Relaxed structures from a DFT study of interstitial H at the Ga core of the 90° Shockley partial in GaAs (F-43m)

They can include metastable forms and reference structures, such as a clean host or a free molecule. Learned potentials proposed many of the starting structures, and made any amorphous part.

The host after the guest has left (288 As and 288 Ga atoms), relaxed in r2SCAN:
576
Lattice="19.6274 -19.6999 0.0151 21.968 19.6999 -0.0305 0 0 16.0337" pbc="T T T"
As 20.42 -16.825 0.02
Ga 22.701 -15.987 0.026
As 15.671 -13.539 0.014
As 22.611 -13.531 0.019
Ga 17.988 -12.716 0.016
Ga 24.887 -12.661 0.016
As 10.968 -10.272 0.023
As 17.96 -10.256 0.009
As 24.869 -10.221 0.01
Ga 20.277 -9.436 0.01
Ga 27.167 -9.403 0
As 20.311 -6.98 0.006
As 27.194 -6.966 0.007
Ga 29.501 -6.175 0.016
Ga 8.586 -6.129 0.024
Ga 22.626 -6.149 0.006
As 8.494 -3.668 0.031
As 22.737 -3.697 0.005
As 29.543 -3.734 0.007
Ga 3.807 -2.866 0.024
Ga 18.181 -2.875 -0.004
Ga 25.052 -2.856 -0.003
As 25.313 -0.415 0.006
Ga 1.117 0.419 0.035
As 28.123 2.817 0.002
As 35.438 2.818 -0.003
As 7.614 2.89 0.004
As 21.137 2.87 -0.003
As 14.357 3.008 -0.004
Ga 23.477 3.702 -0.001
Ga 37.742 3.702 -0.01
Ga 16.641 3.762 -0.001
As 30.584 6.068 0.015
As 16.71 6.192 0.003
As 23.579 6.16 0
Ga 32.917 6.93 -0.007
Ga 19.007 6.998 -0.003
Ga 25.912 6.974 0.006
As 12.127 9.434 -0.014
As 19.023 9.441 -0.003
As 25.942 9.437 0
Ga 14.428 10.221 0.018
Ga 21.322 10.267 -0.008
Ga 28.269 10.25 0.009
As 14.405 12.652 0.047
As 21.282 12.72 -0.014
As 28.24 12.718 -0.003
Ga 16.689 13.474 -0.018
Ga 23.583 13.543 -0.012
As 23.476 15.998 -0.019
Ga 18.858 16.799 -0.021
As 3.458 -0.415 0.101
Ga 7.878 0.411 0.096
Ga 30.537 3.561 0.053
Ga 31.85 -3.008 0.158
Ga 13.865 0.63 0.252
As 32.373 -0.618 0.596
Ga 11.634 0.631 1.32
As 34.676 -0.604 1.715
As 12.232 -3.573 1.866
As 28.687 -0.448 1.935
As 10.96 2.95 1.915
As 16.978 -16.82 2.015
Ga 19.276 -15.985 2.025
As 19.161 -13.532 2.02
As 26.034 -13.494 2.002
Ga 14.454 -12.761 2.018
Ga 21.462 -12.708 2.021
As 14.455 -10.275 2.014
As 21.43 -10.254 2.014
As 28.296 -10.233 1.995
Ga 30.607 -9.484 2.001
Ga 9.808 -9.405 2.029
Ga 16.789 -9.449 2.015
Ga 23.73 -9.418 2.015
As 30.601 -7.066 2.004
As 16.832 -6.98 2.013
As 23.76 -6.97 2.011
As 9.822 -6.907 2.02
Ga 19.167 -6.163 2.013
Ga 12.167 -6.064 1.952
Ga 26.066 -6.149 2.007
As 5.024 -3.672 2.034
As 19.291 -3.703 2.013
As 26.152 -3.701 2.002
Ga 35.098 -3.012 1.98
Ga 21.628 -2.862 2.01
Ga 28.463 -2.904 2.007
Ga 14.671 -2.821 1.97
As 15.213 -0.409 2.008
As 21.903 -0.412 2.01
Ga 17.5 0.416 2.008
Ga 24.231 0.436 1.996
Ga 39.306 0.43 1.986
As 4.225 2.877 2.013
As 17.718 2.868 1.997
As 24.613 2.877 2.01
Ga 34.132 3.552 1.994
Ga 20.026 3.702 2.005
Ga 26.998 3.676 2.008
Ga 6.47 3.766 1.975
Ga 13.2 3.845 1.96
As 27.073 6.146 2.013
As 34.086 6.059 1.991
As 20.128 6.156 2.001
As 13.266 6.257 2
Ga 29.429 6.926 2.026
Ga 8.683 7.043 1.953
Ga 15.575 6.998 2.003
Ga 22.44 6.989 2.004
As 15.582 9.427 2.014
As 22.472 9.446 2
As 29.456 9.42 2.01
Ga 17.874 10.248 2.002
Ga 24.787 10.272 2.003
As 17.836 12.691 1.996
As 24.76 12.733 1.997
Ga 20.121 13.526 1.992
Ga 27.076 13.565 2.004
As 20.018 15.976 1.981
Ga 22.294 16.817 1.986
As 21.994 19.275 2.008
Ga 32.889 -6.286 2.091
Ga 7.338 -2.798 2.076
Ga 4.641 0.431 2.092
As 31.682 2.749 2.102
As 32.85 -3.863 2.183
As 7.022 -0.343 2.237
Ga 30.967 0.367 2.337
As 11.766 -0.357 3.645
Ga 35.705 0.401 3.837
Ga 11.178 -2.755 3.923
As 38.098 -0.43 3.912
Ga 27.638 0.388 3.938
As 14.289 2.886 3.94
Ga 9.828 3.844 3.921
As 9.832 6.265 3.947
As 20.436 -16.823 4.029
Ga 22.72 -15.987 4.034
As 15.666 -13.55 4.017
As 22.61 -13.538 4.026
Ga 17.985 -12.723 4.02
Ga 24.894 -12.705 4.018
As 10.972 -10.273 4.027
As 17.962 -10.263 4.017
As 24.856 -10.263 4.016
Ga 27.149 -9.455 4.004
Ga 13.292 -9.405 4.009
Ga 20.279 -9.44 4.018
As 20.319 -6.982 4.015
As 27.149 -7.028 4.01
As 13.315 -6.911 3.989
Ga 29.462 -6.318 4.009
Ga 15.674 -6.139 4.013
Ga 22.634 -6.147 4.014
Ga 8.67 -6.014 4.03
As 29.445 -3.91 3.995
As 36.237 -3.76 4.003
As 15.777 -3.671 4.009
As 22.75 -3.694 4.012
As 8.701 -3.5 4.037
Ga 3.795 -2.875 4.03
Ga 18.16 -2.871 4.019
Ga 25.069 -2.864 4.007
As 18.533 -0.426 4.04
As 25.319 -0.412 4.003
Ga 1.15 0.425 4.026
Ga 14.06 0.427 3.962
Ga 20.859 0.427 4.04
As 28.132 2.823 4.033
As 35.407 2.846 3.98
As 21.143 2.877 4.014
As 7.562 3.004 4.005
Ga 16.59 3.696 3.987
Ga 23.482 3.714 4.012
Ga 37.74 3.69 3.977
As 16.684 6.143 4.001
As 23.59 6.174 4.01
Ga 32.928 6.927 4.004
Ga 12.125 7.043 3.995
Ga 18.987 6.969 4.002
Ga 25.924 6.995 4.011
As 19.014 9.418 4.001
As 12.124 9.461 4.008
As 25.965 9.465 4.006
Ga 14.438 10.206 4.023
Ga 21.314 10.254 4.004
Ga 28.299 10.295 4.006
As 21.278 12.708 3.997
As 28.305 12.783 4
Ga 16.688 13.493 4.002
Ga 23.578 13.535 3.999
As 23.469 15.99 3.992
Ga 18.854 16.819 3.971
As 3.481 -0.416 4.064
Ga 30.56 3.591 4.106
As 30.585 6.085 4.059
As 14.424 12.627 4.051
Ga 31.664 -3.044 4.186
Ga 8.053 0.617 4.312
As 31.138 -0.64 4.667
Ga 10.325 0.686 5.286
As 28.876 -0.611 5.792
As 34.803 -0.473 5.888
Ga 39.249 0.416 5.936
As 10.918 2.983 5.911
Ga 13.197 3.76 5.907
As 16.953 -16.827 6.017
Ga 19.261 -15.997 6.028
As 19.152 -13.541 6.028
As 26.035 -13.487 6.037
Ga 14.495 -12.715 6.022
Ga 21.456 -12.717 6.029
As 21.424 -10.262 6.025
As 14.476 -10.243 6.01
As 28.3 -10.236 6.009
Ga 30.606 -9.466 6.031
Ga 9.811 -9.407 6.031
Ga 16.806 -9.434 6.02
Ga 23.724 -9.43 6.019
As 16.847 -6.971 6.011
As 23.752 -6.983 6.02
As 30.6 -7.043 6.037
As 9.823 -6.909 6.032
Ga 19.182 -6.158 6.02
Ga 26.059 -6.182 6.019
Ga 12.166 -6.072 6.013
As 5.014 -3.695 6.025
As 19.313 -3.701 6.015
As 26.128 -3.739 6.02
As 12.218 -3.575 6.016
Ga 28.436 -3.013 5.991
Ga 14.637 -2.876 6.043
Ga 21.655 -2.861 6.023
Ga 35.077 -2.935 5.987
Ga 7.324 -2.825 6.026
As 15.051 -0.423 6.016
As 21.971 -0.413 6.035
Ga 17.43 0.427 6.029
Ga 24.302 0.438 6.033
As 4.231 2.886 6.03
As 17.688 2.873 6.007
As 24.613 2.885 6.022
Ga 20.019 3.702 6.015
Ga 26.98 3.692 6.015
Ga 34.222 3.67 6.024
Ga 6.483 3.777 6.026
As 34.146 6.139 6.006
As 13.25 6.192 5.987
As 20.12 6.155 6.012
As 27.072 6.159 6.019
Ga 8.691 7.034 5.968
Ga 15.557 6.969 5.999
Ga 22.438 6.984 6.014
Ga 29.417 6.967 6.037
As 15.578 9.399 6.019
As 22.469 9.441 6.009
As 29.451 9.448 6.018
Ga 17.871 10.229 6.002
Ga 24.786 10.263 6.01
As 17.841 12.672 5.995
As 24.756 12.722 6.003
Ga 20.119 13.532 5.996
Ga 27.073 13.547 6.001
As 20.015 15.988 5.979
Ga 22.294 16.828 5.991
As 21.984 19.287 5.981
Ga 32.9 -6.287 6.062
As 32.867 -3.861 6.113
Ga 4.517 0.431 6.101
As 31.898 2.808 6.11
As 6.824 -0.402 6.159
Ga 32.541 0.408 6.344
As 10.456 -0.327 7.706
Ga 35.908 0.364 7.896
Ga 9.827 3.829 7.917
As 20.428 -16.822 8.036
Ga 22.713 -15.986 8.042
As 15.671 -13.539 8.03
As 22.614 -13.531 8.034
Ga 17.989 -12.715 8.034
Ga 24.891 -12.662 8.028
As 10.974 -10.261 8.039
As 17.963 -10.252 8.03
As 24.871 -10.223 8.025
Ga 13.305 -9.431 8.02
Ga 20.282 -9.433 8.03
Ga 27.172 -9.411 8.013
As 13.345 -6.953 7.999
As 20.323 -6.974 8.028
As 27.197 -6.971 8.025
Ga 15.696 -6.164 8.023
Ga 29.506 -6.185 8.04
Ga 8.606 -6.113 8.039
Ga 22.642 -6.144 8.029
As 36.237 -3.79 7.974
As 15.828 -3.7 8.018
As 22.77 -3.686 8.029
As 29.556 -3.738 8.035
As 8.53 -3.641 8.045
Ga 3.816 -2.864 8.039
Ga 18.194 -2.878 8.024
Ga 25.101 -2.855 8.034
Ga 10.853 -2.783 7.96
As 18.527 -0.43 8.025
As 25.507 -0.415 7.969
As 38.224 -0.438 7.97
Ga 1.117 0.42 8.048
Ga 20.867 0.423 8.032
Ga 27.917 0.406 7.975
Ga 14.381 0.659 8.028
As 35.435 2.812 8.01
As 7.614 2.901 8.019
As 21.138 2.873 8.021
As 28.184 2.854 7.994
As 14.275 3.037 7.99
Ga 23.482 3.707 8.028
Ga 37.74 3.698 8.004
Ga 16.631 3.753 8.01
As 30.595 6.105 8.03
As 9.826 6.247 7.975
As 16.687 6.184 8.016
As 23.582 6.164 8.022
Ga 32.933 6.945 8.013
Ga 12.127 7.003 7.994
Ga 18.996 6.99 8.014
Ga 25.918 6.974 8.028
As 12.127 9.427 8.011
As 19.014 9.436 8.014
As 25.949 9.44 8.019
Ga 14.435 10.196 8.021
Ga 21.316 10.265 8.011
Ga 28.276 10.261 8.027
As 14.415 12.62 8.042
As 21.28 12.72 8.003
As 28.255 12.734 8.014
Ga 16.688 13.471 7.991
Ga 23.583 13.546 8.006
As 23.481 16.001 7.997
Ga 18.855 16.8 7.983
As 3.469 -0.411 8.116
Ga 8.007 0.445 8.113
Ga 30.59 3.618 8.069
Ga 31.873 -3.022 8.167
As 32.43 -0.635 8.572
As 34.698 -0.618 9.772
Ga 11.05 0.672 9.803
As 12.215 -3.608 9.908
As 16.974 -16.822 10.03
Ga 19.273 -15.986 10.039
As 19.162 -13.532 10.036
As 26.033 -13.486 10.02
Ga 14.462 -12.753 10.036
Ga 21.464 -12.706 10.037
As 14.461 -10.268 10.031
As 21.436 -10.252 10.032
As 28.295 -10.23 10.016
Ga 30.604 -9.475 10.026
Ga 9.808 -9.411 10.049
Ga 16.794 -9.442 10.037
Ga 23.737 -9.414 10.033
As 30.596 -7.055 10.039
As 16.838 -6.971 10.04
As 23.775 -6.964 10.031
As 9.815 -6.914 10.041
Ga 19.177 -6.156 10.034
Ga 12.162 -6.097 9.978
Ga 26.082 -6.139 10.031
As 19.308 -3.694 10.038
As 26.198 -3.688 10.037
Ga 35.121 -3.025 9.993
Ga 14.634 -2.877 9.988
Ga 21.655 -2.856 10.033
As 21.988 -0.41 10.024
As 28.843 -0.44 10.04
Ga 17.436 0.426 10.017
Ga 24.372 0.419 10.007
Ga 39.279 0.424 9.991
As 4.233 2.881 10.031
As 17.688 2.873 10.017
As 24.642 2.871 10.019
As 10.884 3.057 9.979
Ga 34.147 3.567 10.013
Ga 20.016 3.704 10.019
Ga 27.027 3.653 10.041
Ga 6.475 3.779 10.006
Ga 13.196 3.8 10.046
As 27.087 6.13 10.024
As 34.099 6.071 10.009
As 13.247 6.222 10.017
As 20.118 6.157 10.019
Ga 8.68 7.047 9.979
Ga 15.56 6.982 10.029
Ga 22.436 6.988 10.023
As 15.57 9.414 10.034
As 22.469 9.447 10.017
As 29.456 9.421 10.029
Ga 17.863 10.241 10.018
Ga 24.787 10.273 10.019
As 17.827 12.686 10.011
As 24.763 12.736 10.013
Ga 20.113 13.524 10.007
Ga 27.081 13.57 10.02
As 20.008 15.976 9.992
Ga 22.285 16.816 9.997
As 21.972 19.273 10.006
Ga 32.903 -6.333 10.079
As 32.9 -3.933 10.147
As 5.034 -3.663 10.05
Ga 28.521 -2.89 10.062
Ga 7.351 -2.787 10.085
As 15.062 -0.422 10.052
Ga 4.668 0.438 10.096
As 31.715 2.797 10.105
Ga 29.436 6.929 10.052
As 7.079 -0.323 10.237
Ga 31.164 0.399 10.338
As 11.733 -0.421 11.848
As 38.108 -0.431 11.943
Ga 35.713 0.392 11.876
As 20.433 -16.822 12.041
As 15.668 -13.552 12.035
As 22.611 -13.534 12.042
Ga 17.986 -12.724 12.038
Ga 24.896 -12.696 12.041
As 10.974 -10.274 12.046
As 17.966 -10.262 12.035
As 24.864 -10.252 12.035
Ga 13.295 -9.409 12.029
Ga 20.284 -9.438 12.035
Ga 27.156 -9.433 12.026
As 20.329 -6.98 12.032
As 27.168 -7.003 12.035
As 13.316 -6.916 12.015
Ga 29.468 -6.234 12.04
Ga 15.668 -6.123 12.035
Ga 22.645 -6.142 12.034
As 36.239 -3.766 12.028
As 22.775 -3.69 12.031
As 15.759 -3.646 12.041
Ga 3.786 -2.874 12.041
Ga 18.146 -2.86 12.027
Ga 25.101 -2.853 12.045
Ga 11.13 -2.841 11.97
As 3.46 -0.416 12.043
As 25.424 -0.413 12.036
Ga 1.133 0.424 12.018
Ga 20.829 0.422 12.02
As 35.403 2.841 12.004
As 14.28 2.897 12.014
As 21.139 2.871 12.018
As 7.543 3.014 12.042
Ga 16.592 3.704 12.029
Ga 23.488 3.698 12.021
Ga 37.733 3.685 11.997
Ga 9.791 3.885 12.044
As 16.675 6.149 12.03
As 23.589 6.161 12.02
As 9.822 6.293 11.988
Ga 32.931 6.927 12.023
Ga 12.126 7.037 12.027
Ga 18.982 6.971 12.024
Ga 25.926 6.98 12.023
As 19.008 9.419 12.019
As 12.125 9.458 12.025
As 25.962 9.453 12.018
Ga 14.437 10.209 12.049
Ga 21.308 10.255 12.02
Ga 28.295 10.286 12.027
As 21.271 12.709 12.012
As 28.295 12.774 12.02
Ga 16.684 13.49 12.02
Ga 23.572 13.535 12.013
As 23.46 15.989 12.004
Ga 18.853 16.819 11.99
Ga 22.718 -15.984 12.052
Ga 8.658 -6.033 12.055
As 29.516 -3.822 12.065
As 8.667 -3.519 12.065
Ga 31.799 -3.024 12.126
As 18.453 -0.41 12.06
Ga 27.796 0.347 12.13
Ga 14.022 0.46 12.085
As 28.157 2.816 12.064
Ga 30.568 3.584 12.128
As 30.593 6.082 12.078
As 14.418 12.628 12.073
As 31.519 -0.677 12.421
Ga 8.059 0.632 12.355
Ga 10.263 0.63 13.469
As 16.951 -16.83 14.036
Ga 19.258 -15.998 14.044
As 19.154 -13.541 14.045
Ga 14.491 -12.722 14.039
Ga 21.457 -12.714 14.047
As 21.429 -10.259 14.042
As 14.474 -10.249 14.029
As 28.298 -10.222 14.032
Ga 30.604 -9.451 14.045
Ga 16.803 -9.433 14.034
Ga 23.729 -9.419 14.037
As 16.843 -6.969 14.025
As 23.764 -6.971 14.04
As 30.601 -7.028 14.049
Ga 19.178 -6.156 14.029
Ga 12.161 -6.081 14.04
Ga 26.069 -6.144 14.039
As 4.993 -3.704 14.039
As 19.301 -3.699 14.019
As 12.214 -3.587 14.05
Ga 21.642 -2.863 14.024
Ga 35.09 -2.934 14.022
Ga 28.465 -2.817 14.033
As 34.866 -0.475 13.958
As 21.94 -0.415 14.013
Ga 24.274 0.426 14.013
Ga 39.264 0.414 13.957
As 4.214 2.884 14.049
As 17.69 2.863 14.03
As 24.615 2.875 14.031
As 10.925 2.953 13.962
Ga 20.015 3.691 14.023
Ga 26.988 3.69 14.041
Ga 34.204 3.658 14.044
Ga 13.21 3.753 14.024
As 20.119 6.148 14.025
As 34.141 6.13 14.026
As 13.249 6.189 14.015
As 27.068 6.156 14.035
Ga 15.554 6.975 14.038
Ga 22.436 6.976 14.024
Ga 8.683 7.05 14.011
As 15.573 9.409 14.049
As 22.466 9.434 14.022
As 29.449 9.436 14.037
Ga 17.869 10.232 14.024
Ga 24.782 10.255 14.022
As 17.838 12.674 14.015
As 24.747 12.714 14.016
Ga 20.116 13.533 14.014
Ga 27.061 13.54 14.019
As 20.012 15.988 14.001
Ga 22.291 16.827 14.009
As 21.997 19.287 13.997
As 26.029 -13.484 14.06
Ga 9.807 -9.414 14.05
As 9.817 -6.918 14.055
Ga 32.9 -6.264 14.09
As 32.875 -3.843 14.138
As 26.178 -3.704 14.05
Ga 7.29 -2.816 14.056
Ga 14.621 -2.796 14.07
As 29.006 -0.459 14.072
As 6.741 -0.402 14.14
Ga 4.461 0.422 14.091
Ga 17.307 0.423 14.08
As 31.885 2.776 14.132
Ga 6.465 3.778 14.069
Ga 29.417 6.953 14.056
As 14.91 -0.34 14.2
Ga 32.574 0.379 14.288
As 10.164 -0.395 15.724
Ga 27.665 0.359 15.896
Ga 35.961 0.387 15.922
Ga 13.299 -9.437 16.037
As 13.344 -6.958 16.019
Ga 15.691 -6.153 16.032
As 36.238 -3.79 16.01
As 15.819 -3.692 16.022
Ga 10.8 -2.789 15.953
As 18.52 -0.431 16.014
As 38.259 -0.437 16.006
Ga 20.843 0.423 16.013
Ga 9.848 3.802 15.977
As 9.828 6.231 15.994
Ga 12.125 7.011 16.016
